Relaxed structures from a DFT study of these cases:
- dicarbonyl(methylcyclopentadienyl)(nitrosyl)molybdenum adsorbed on bare W(110)
- the reaction Mo(MeCp)(CO)2(NO) → O* + C8H7MoNO2* (Mo(MeCp)(CO)2(NO) = dicarbonyl(methylcyclopentadienyl)(nitrosyl)molybdenum) on bare W(110)
- the reaction Mo(MeCp)(CO)2(NO) → Mo(MeCp)(CO)(NO)* + CO* (Mo(MeCp)(CO)2(NO) = dicarbonyl(methylcyclopentadienyl)(nitrosyl)molybdenum) on bare W(110)

They can include metastable forms and reference structures, such as a clean host or a free molecule. Learned potentials proposed many of the starting structures, and made any amorphous part.

A slab (C8H7MoNO3W64), relaxed in r2SCAN+rVV10 with the first 32 atoms held:
84
Lattice="10.9511 0 0 -3.6504 10.3248 0 0 0 27.5" pbc="T T F"
W 0.913 1.291 6
W 3.65 1.291 6
W 6.388 1.291 6
W 9.126 1.291 6
W 0 3.872 6
W 2.738 3.872 6
W 5.476 3.872 6
W 8.213 3.872 6
W -0.913 6.453 6
W 1.825 6.453 6
W 4.563 6.453 6
W 7.301 6.453 6
W -1.825 9.034 6
W 0.913 9.034 6
W 3.65 9.034 6
W 6.388 9.034 6
W 0 0 8.235
W 2.738 0 8.235
W 5.476 0 8.235
W 8.213 0 8.235
W -0.913 2.581 8.235
W 1.825 2.581 8.235
W 4.563 2.581 8.235
W 7.301 2.581 8.235
W -1.825 5.162 8.235
W 0.913 5.162 8.235
W 3.65 5.162 8.235
W 6.388 5.162 8.235
W -2.738 7.744 8.235
W 0 7.744 8.235
W 2.738 7.744 8.235
W 5.476 7.744 8.235
W 3.66 9.056 10.438
W 0.911 1.287 10.478
W 3.65 1.275 10.453
W 6.37 1.298 10.487
W 9.122 1.299 10.466
W 2.719 3.846 10.464
W -0.012 3.868 10.452
W 5.467 3.866 10.467
W 8.197 3.885 10.493
W 1.832 6.44 10.492
W -0.906 6.451 10.502
W 4.571 6.463 10.476
W 7.309 6.472 10.501
W -1.808 9.036 10.459
W 0.933 9.021 10.492
W 6.418 9.042 10.468
W 8.203 0.013 12.623
W 10.947 0.002 12.611
W -0.91 2.591 12.629
W 1.815 2.563 12.586
W 7.344 2.57 12.641
W -1.77 5.119 12.631
W 3.655 5.096 12.597
W -0.054 7.773 12.635
W 5.403 7.849 12.633
W -0.902 10.313 12.616
W 1.838 10.304 12.636
W 2.769 7.756 12.746
W 4.565 2.564 12.765
W 6.419 5.133 12.76
W 0.954 5.164 12.831
W -2.715 7.738 12.822
N 6.466 6.822 14.017
C 2.471 6.283 14.153
C 4.826 4.234 14.301
O 1.43 5.635 14.738
O 7.612 7.404 14.68
O 4.793 3.026 14.782
Mo 4.595 6.146 14.859
H 2.651 8.95 16.163
H 1.564 7.574 16.41
H 5.37 8.525 16.579
C 4.995 7.522 16.723
H 6.87 6.31 16.799
C 3.627 7.149 16.788
C 2.459 8.072 16.781
H 2.687 5.128 16.941
C 3.588 5.724 16.916
C 5.792 6.344 16.851
C 4.921 5.238 16.983
H 5.212 4.202 17.061
H 2.261 8.412 17.802

A slab (C8H7MoNO3W64), relaxed in r2SCAN+rVV10 with the first 32 atoms held:
84
Lattice="10.9511 0 0 -3.6504 10.3248 0 0 0 27.5" pbc="T T F"
W 0.913 1.291 6
W 3.65 1.291 6
W 6.388 1.291 6
W 9.126 1.291 6
W 0 3.872 6
W 2.738 3.872 6
W 5.476 3.872 6
W 8.213 3.872 6
W -0.913 6.453 6
W 1.825 6.453 6
W 4.563 6.453 6
W 7.301 6.453 6
W -1.825 9.034 6
W 0.913 9.034 6
W 3.65 9.034 6
W 6.388 9.034 6
W 0 0 8.235
W 2.738 0 8.235
W 5.476 0 8.235
W 8.213 0 8.235
W -0.913 2.581 8.235
W 1.825 2.581 8.235
W 4.563 2.581 8.235
W 7.301 2.581 8.235
W -1.825 5.162 8.235
W 0.913 5.162 8.235
W 3.65 5.162 8.235
W 6.388 5.162 8.235
W -2.738 7.744 8.235
W 0 7.744 8.235
W 2.738 7.744 8.235
W 5.476 7.744 8.235
W 0.894 1.273 10.456
W 3.646 1.291 10.485
W 6.374 1.298 10.482
W 9.122 1.284 10.474
W 0.002 3.848 10.483
W 2.73 3.859 10.479
W 5.476 3.872 10.481
W 8.216 3.866 10.478
W -0.885 6.432 10.497
W 1.848 6.439 10.509
W 4.573 6.492 10.458
W 7.297 6.473 10.463
W -1.824 9.028 10.462
W 0.933 9.024 10.487
W 3.672 9.033 10.485
W 6.399 9.049 10.455
W 0.004 0.013 12.607
W 5.457 0.003 12.629
W 8.206 0.011 12.611
W 7.253 2.581 12.626
W 6.456 5.126 12.623
W 3.792 5.175 12.636
W 9.087 5.199 12.644
W 8.212 7.736 12.619
W -0.904 10.273 12.62
W 1.861 2.503 12.651
W -0.872 2.589 12.683
W -0.085 7.77 12.686
W 5.511 7.773 12.743
W 4.569 2.547 12.752
W 0.948 5.078 12.814
W 2.69 7.755 12.782
O -0.632 4.243 13.902
N 1.112 6.888 13.962
C 2.598 4.149 14.083
C 4.123 6.822 14.251
O 2.985 2.859 14.391
O 5.233 7.384 14.715
Mo 2.496 5.95 15.006
H 1.358 2.804 16.398
H -0.091 3.817 16.416
C 0.855 3.62 16.919
H 3.782 4.006 16.933
H 0.238 6.509 16.937
C 1.713 4.84 16.956
C 3.141 4.874 16.996
C 1.268 6.191 17.001
C 3.564 6.223 17.067
H 4.584 6.574 17.068
C 2.402 7.046 17.07
H 2.387 8.125 17.091
H 0.639 3.287 17.938

A slab (C8H7MoNO3W64), relaxed in r2SCAN+rVV10 with the first 32 atoms held:
84
Lattice="10.9511 0 0 -3.6504 10.3248 0 0 0 27.5" pbc="T T F"
W 0.913 1.291 6
W 3.65 1.291 6
W 6.388 1.291 6
W 9.126 1.291 6
W 0 3.872 6
W 2.738 3.872 6
W 5.476 3.872 6
W 8.213 3.872 6
W -0.913 6.453 6
W 1.825 6.453 6
W 4.563 6.453 6
W 7.301 6.453 6
W -1.825 9.034 6
W 0.913 9.034 6
W 3.65 9.034 6
W 6.388 9.034 6
W 0 0 8.235
W 2.738 0 8.235
W 5.476 0 8.235
W 8.213 0 8.235
W -0.913 2.581 8.235
W 1.825 2.581 8.235
W 4.563 2.581 8.235
W 7.301 2.581 8.235
W -1.825 5.162 8.235
W 0.913 5.162 8.235
W 3.65 5.162 8.235
W 6.388 5.162 8.235
W -2.738 7.744 8.235
W 0 7.744 8.235
W 2.738 7.744 8.235
W 5.476 7.744 8.235
W 5.494 3.89 10.447
W 7.29 6.43 10.447
W 0.907 1.294 10.492
W 3.679 1.319 10.452
W 6.394 1.305 10.473
W 9.146 1.283 10.49
W 0.014 3.855 10.489
W 2.748 3.876 10.486
W 8.228 3.861 10.481
W -0.924 6.444 10.473
W 1.794 6.465 10.478
W 4.548 6.464 10.471
W -1.843 8.997 10.452
W 0.906 9.039 10.539
W 6.387 9.023 10.487
W 3.629 9.059 10.478
W 2.673 0.044 12.559
W 4.608 2.62 12.648
W 7.302 2.57 12.621
W -1.814 5.165 12.621
W 0.922 5.16 12.623
W 3.649 5.185 12.603
W 6.386 5.164 12.599
W 5.453 7.737 12.604
W 4.568 10.317 12.625
W -0.86 2.544 12.66
W 1.834 2.624 12.734
W 2.774 7.716 12.712
W 8.19 7.69 12.65
W 7.264 10.301 12.736
W 5.493 0.063 12.816
W -0.055 7.707 12.817
C 3.849 1.057 14.079
C -1.532 8.92 14.088
N 1.57 8.575 14.17
O 3.419 2.335 14.367
O -2.877 8.896 14.377
O 2.584 7.844 14.761
Mo 0.098 9.616 15.031
H 1.616 0.584 16.715
H 3.145 9.241 16.739
H 6.601 0.675 16.783
C 2.539 0.05 16.884
C 3.839 0.621 16.944
H 4.07 1.672 16.852
H -1.77 8.245 16.952
C -0.968 8.966 16.998
C 0.417 8.676 17.147
C 1.145 9.901 17.12
H 0.858 7.691 17.213
C 2.623 10.062 17.234
H 2.921 10.071 18.286

A slab (C8H7MoNO3W64), relaxed in r2SCAN+rVV10 with the first 32 atoms held:
84
Lattice="10.9511 0 0 -3.6504 10.3248 0 0 0 27.5" pbc="T T F"
W 0.913 1.291 6
W 3.65 1.291 6
W 6.388 1.291 6
W 9.126 1.291 6
W 0 3.872 6
W 2.738 3.872 6
W 5.476 3.872 6
W 8.213 3.872 6
W -0.913 6.453 6
W 1.825 6.453 6
W 4.563 6.453 6
W 7.301 6.453 6
W -1.825 9.034 6
W 0.913 9.034 6
W 3.65 9.034 6
W 6.388 9.034 6
W 0 0 8.235
W 2.738 0 8.235
W 5.476 0 8.235
W 8.213 0 8.235
W -0.913 2.581 8.235
W 1.825 2.581 8.235
W 4.563 2.581 8.235
W 7.301 2.581 8.235
W -1.825 5.162 8.235
W 0.913 5.162 8.235
W 3.65 5.162 8.235
W 6.388 5.162 8.235
W -2.738 7.744 8.235
W 0 7.744 8.235
W 2.738 7.744 8.235
W 5.476 7.744 8.235
W 0.904 1.297 10.472
W 3.641 1.28 10.454
W 6.375 1.291 10.475
W 9.115 1.294 10.473
W 5.456 3.848 10.461
W -0.021 3.89 10.483
W 2.721 3.852 10.454
W 8.209 3.872 10.533
W -0.925 6.467 10.474
W 1.819 6.454 10.479
W 4.554 6.459 10.491
W 7.312 6.464 10.488
W -1.808 9.046 10.453
W 0.925 9.033 10.48
W 3.668 9.029 10.488
W 6.401 9.035 10.479
W 0.005 0.006 12.606
W 2.746 0.024 12.608
W 5.502 0.004 12.613
W 1.873 2.615 12.622
W 0.885 5.18 12.622
W 6.257 5.171 12.646
W -0.016 7.741 12.623
W 4.591 10.313 12.635
W -0.802 2.537 12.723
W 7.373 2.535 12.749
W 4.585 2.625 12.699
W 3.538 5.195 12.657
W -2.707 7.749 12.688
W 2.71 7.802 12.66
W 9.095 5.188 12.81
W 5.494 7.798 12.774
N 5.925 3.46 13.937
O 4.771 6.165 13.867
C 7.566 6.126 14.146
C 8.949 3.36 14.348
O 7.167 7.413 14.434
O 9.955 2.677 14.796
Mo 7.358 4.32 15.026
H 8.687 1.433 16.618
H 6.954 1.079 16.655
H 5.234 3.192 16.848
H 5.528 5.866 16.846
C 6.166 3.726 16.963
C 6.318 5.139 16.962
C 7.748 1.66 17.124
C 7.45 3.121 17.065
C 8.401 4.186 17.12
C 7.707 5.422 17.063
H 8.152 6.405 17.058
H 9.473 4.056 17.159
H 7.836 1.335 18.164

A slab (C8H7MoNO3W64), relaxed in r2SCAN+rVV10 with the first 32 atoms held:
84
Lattice="10.9511 0 0 -3.6504 10.3248 0 0 0 27.5" pbc="T T F"
W 0.913 1.291 6
W 3.65 1.291 6
W 6.388 1.291 6
W 9.126 1.291 6
W 0 3.872 6
W 2.738 3.872 6
W 5.476 3.872 6
W 8.213 3.872 6
W -0.913 6.453 6
W 1.825 6.453 6
W 4.563 6.453 6
W 7.301 6.453 6
W -1.825 9.034 6
W 0.913 9.034 6
W 3.65 9.034 6
W 6.388 9.034 6
W 0 0 8.235
W 2.738 0 8.235
W 5.476 0 8.235
W 8.213 0 8.235
W -0.913 2.581 8.235
W 1.825 2.581 8.235
W 4.563 2.581 8.235
W 7.301 2.581 8.235
W -1.825 5.162 8.235
W 0.913 5.162 8.235
W 3.65 5.162 8.235
W 6.388 5.162 8.235
W -2.738 7.744 8.235
W 0 7.744 8.235
W 2.738 7.744 8.235
W 5.476 7.744 8.235
W 4.586 6.484 10.449
W 0.894 1.271 10.452
W 3.637 1.287 10.475
W 6.378 1.303 10.496
W 9.12 1.298 10.474
W 2.71 3.841 10.453
W -0.005 3.853 10.472
W 5.479 3.864 10.484
W 8.196 3.879 10.489
W -0.888 6.431 10.494
W 1.846 6.436 10.51
W 7.309 6.458 10.48
W -1.813 9.029 10.467
W 0.943 9.016 10.509
W 3.669 9.049 10.483
W 6.4 9.062 10.455
W 1.782 2.534 12.645
W 7.244 2.633 12.633
W 10.036 2.583 12.618
W 3.735 5.118 12.556
W -1.824 5.171 12.634
W -2.685 7.748 12.62
W 5.564 7.74 12.635
W -0.916 10.287 12.619
W 7.286 10.318 12.605
W 5.395 0.046 12.663
W 4.549 2.53 12.739
W 6.44 5.177 12.743
W -0.039 7.769 12.702
W 4.552 10.291 12.686
W 0.908 5.127 12.795
W 2.823 7.747 12.823
O 3.075 9.516 13.898
N 1.189 6.93 13.977
C 2.527 4.137 14.073
C 4.274 6.549 14.098
O 2.932 2.858 14.381
O 5.617 6.58 14.394
Mo 2.572 5.929 14.975
H 1.468 2.801 16.458
H 0.033 3.83 16.539
H 3.934 3.988 16.856
C 3.303 4.861 16.941
H 4.764 6.545 16.941
C 1.004 3.63 16.993
C 1.874 4.841 16.969
C 1.443 6.195 17.024
C 3.74 6.207 16.981
H 0.413 6.524 17.01
C 2.586 7.041 17.029
H 2.58 8.121 17.03
H 0.836 3.314 18.026

A slab (C8H7MoNO3W64), relaxed in r2SCAN+rVV10 with the first 32 atoms held:
84
Lattice="10.9511 0 0 -3.6504 10.3248 0 0 0 27.5" pbc="T T F"
W 0.913 1.291 6
W 3.65 1.291 6
W 6.388 1.291 6
W 9.126 1.291 6
W 0 3.872 6
W 2.738 3.872 6
W 5.476 3.872 6
W 8.213 3.872 6
W -0.913 6.453 6
W 1.825 6.453 6
W 4.563 6.453 6
W 7.301 6.453 6
W -1.825 9.034 6
W 0.913 9.034 6
W 3.65 9.034 6
W 6.388 9.034 6
W 0 0 8.235
W 2.738 0 8.235
W 5.476 0 8.235
W 8.213 0 8.235
W -0.913 2.581 8.235
W 1.825 2.581 8.235
W 4.563 2.581 8.235
W 7.301 2.581 8.235
W -1.825 5.162 8.235
W 0.913 5.162 8.235
W 3.65 5.162 8.235
W 6.388 5.162 8.235
W -2.738 7.744 8.235
W 0 7.744 8.235
W 2.738 7.744 8.235
W 5.476 7.744 8.235
W 6.376 1.268 10.442
W 6.396 9.055 10.44
W 0.892 1.313 10.48
W 3.637 1.288 10.479
W 9.113 1.299 10.494
W 5.446 3.847 10.458
W -0.011 3.882 10.5
W 2.724 3.867 10.46
W 8.215 3.86 10.468
W 4.578 6.434 10.504
W -0.888 6.487 10.477
W 1.842 6.451 10.501
W 7.31 6.46 10.481
W -1.8 9.048 10.469
W 0.931 9.039 10.46
W 3.674 9.013 10.491
W 2.716 0.016 12.611
W 10.905 0.028 12.627
W 1.794 2.601 12.637
W 4.559 2.559 12.596
W 6.416 5.041 12.623
W 0.979 5.133 12.641
W 2.685 7.764 12.641
W 8.143 7.862 12.638
W 1.826 10.312 12.609
W 4.563 10.259 12.629
W 7.266 2.529 12.661
W -1.732 5.224 12.673
W 10.023 2.576 12.75
W 0.042 7.749 12.816
W 5.527 7.724 12.764
W 3.709 5.154 12.854
C 7.881 4.208 14.1
N -1.769 6.881 14.055
C 5.293 6.221 14.174
O 8.316 2.964 14.435
O 4.211 5.611 14.749
O -0.601 7.435 14.676
Mo 7.421 6.017 14.87
H 4.997 3.865 16.32
H 6.482 2.896 16.387
H 8.853 4.221 16.818
C 6.748 4.97 16.843
H 5.208 6.578 16.833
H -1.401 6.815 16.848
C 5.937 3.719 16.851
C 8.177 5.062 16.858
C 6.252 6.307 16.861
C 8.543 6.429 16.897
C 7.354 7.207 16.887
H 7.297 8.285 16.871
H 5.706 3.433 17.881

A slab (C8H7MoNO3W64), relaxed in r2SCAN+rVV10 with the first 32 atoms held:
84
Lattice="10.9511 0 0 -3.6504 10.3248 0 0 0 27.5" pbc="T T F"
W 0.913 1.291 6
W 3.65 1.291 6
W 6.388 1.291 6
W 9.126 1.291 6
W 0 3.872 6
W 2.738 3.872 6
W 5.476 3.872 6
W 8.213 3.872 6
W -0.913 6.453 6
W 1.825 6.453 6
W 4.563 6.453 6
W 7.301 6.453 6
W -1.825 9.034 6
W 0.913 9.034 6
W 3.65 9.034 6
W 6.388 9.034 6
W 0 0 8.235
W 2.738 0 8.235
W 5.476 0 8.235
W 8.213 0 8.235
W -0.913 2.581 8.235
W 1.825 2.581 8.235
W 4.563 2.581 8.235
W 7.301 2.581 8.235
W -1.825 5.162 8.235
W 0.913 5.162 8.235
W 3.65 5.162 8.235
W 6.388 5.162 8.235
W -2.738 7.744 8.235
W 0 7.744 8.235
W 2.738 7.744 8.235
W 5.476 7.744 8.235
W 0.897 1.277 10.449
W 4.576 6.493 10.45
W 6.391 9.051 10.443
W 3.643 1.292 10.493
W 6.371 1.297 10.484
W 9.116 1.292 10.48
W -0.005 3.857 10.478
W 2.729 3.855 10.478
W 5.478 3.868 10.485
W 8.223 3.863 10.462
W -0.886 6.435 10.511
W 1.841 6.445 10.517
W 7.307 6.466 10.477
W -1.822 9.032 10.469
W 0.933 9.021 10.479
W 3.671 9.032 10.482
W 0.002 0.005 12.599
W 8.194 0.007 12.614
W -0.893 2.601 12.627
W 7.282 2.587 12.635
W 6.449 5.108 12.595
W 3.809 5.176 12.635
W 8.149 7.781 12.633
W -0.911 10.287 12.607
W 1.79 10.311 12.626
W 1.798 2.52 12.67
W -1.785 5.165 12.698
W 5.51 7.764 12.734
W 4.561 2.538 12.757
W 1.002 5.068 12.778
W 2.684 7.748 12.78
W -0.085 7.766 12.758
O -1.554 6.814 13.883
N 1.167 6.843 13.951
C 2.634 4.128 14.088
C 4.139 6.821 14.258
O 2.978 2.827 14.386
O 5.227 7.416 14.719
Mo 2.531 5.919 15.015
H 1.055 2.94 16.371
H -0.281 4.095 16.441
C 0.651 3.792 16.92
H 0.338 6.733 16.94
H 3.599 3.868 16.95
C 3.053 4.8 17.008
C 1.629 4.917 16.963
C 1.329 6.308 17.008
C 3.615 6.097 17.078
H 4.666 6.34 17.086
C 2.546 7.038 17.074
H 2.647 8.113 17.092
H 0.417 3.458 17.935

A slab (C8H7MoNO3W64), relaxed in r2SCAN+rVV10 with the first 32 atoms held:
84
Lattice="10.9511 0 0 -3.6504 10.3248 0 0 0 27.5" pbc="T T F"
W 0.913 1.291 6
W 3.65 1.291 6
W 6.388 1.291 6
W 9.126 1.291 6
W 0 3.872 6
W 2.738 3.872 6
W 5.476 3.872 6
W 8.213 3.872 6
W -0.913 6.453 6
W 1.825 6.453 6
W 4.563 6.453 6
W 7.301 6.453 6
W -1.825 9.034 6
W 0.913 9.034 6
W 3.65 9.034 6
W 6.388 9.034 6
W 0 0 8.235
W 2.738 0 8.235
W 5.476 0 8.235
W 8.213 0 8.235
W -0.913 2.581 8.235
W 1.825 2.581 8.235
W 4.563 2.581 8.235
W 7.301 2.581 8.235
W -1.825 5.162 8.235
W 0.913 5.162 8.235
W 3.65 5.162 8.235
W 6.388 5.162 8.235
W -2.738 7.744 8.235
W 0 7.744 8.235
W 2.738 7.744 8.235
W 5.476 7.744 8.235
W 5.449 3.844 10.445
W 0.944 9.047 10.448
W 0.91 1.293 10.465
W 3.647 1.274 10.456
W 6.377 1.295 10.494
W 9.123 1.301 10.477
W 2.732 3.847 10.462
W -0.023 3.886 10.491
W 8.192 3.888 10.501
W 4.578 6.442 10.487
W -0.929 6.456 10.514
W 1.821 6.463 10.497
W 7.321 6.466 10.488
W -1.8 9.046 10.468
W 3.667 9.026 10.478
W 6.404 9.048 10.457
W 0.006 0.009 12.62
W 1.815 2.525 12.602
W 7.343 2.549 12.63
W 10.028 2.59 12.629
W 3.562 5.134 12.643
W -0.912 10.322 12.619
W 1.837 10.283 12.608
W 4.568 10.316 12.638
W 0.948 5.063 12.682
W 6.352 5.05 12.685
W 2.811 7.718 12.718
W -2.761 7.844 12.701
W 0.029 7.75 12.686
W 5.487 7.833 12.662
W 4.554 2.562 12.773
W -1.825 5.21 12.827
N 6.717 6.624 13.938
C -0.204 6.405 14.066
C 4.875 4.244 14.264
O 8.129 6.624 14.361
O -0.361 5.253 14.598
O 4.757 3.036 14.764
Mo 4.878 6.174 14.781
H 1.682 8.062 15.645
H 2.934 9.314 15.679
C 2.537 8.445 16.207
C 3.579 7.402 16.412
H 2.4 5.508 16.452
C 3.352 6.004 16.574
C 4.964 7.629 16.638
H 5.459 8.587 16.562
C 4.581 5.385 16.941
C 5.581 6.388 16.975
H 4.728 4.33 17.118
H 6.63 6.238 17.186
H 2.166 8.785 17.179
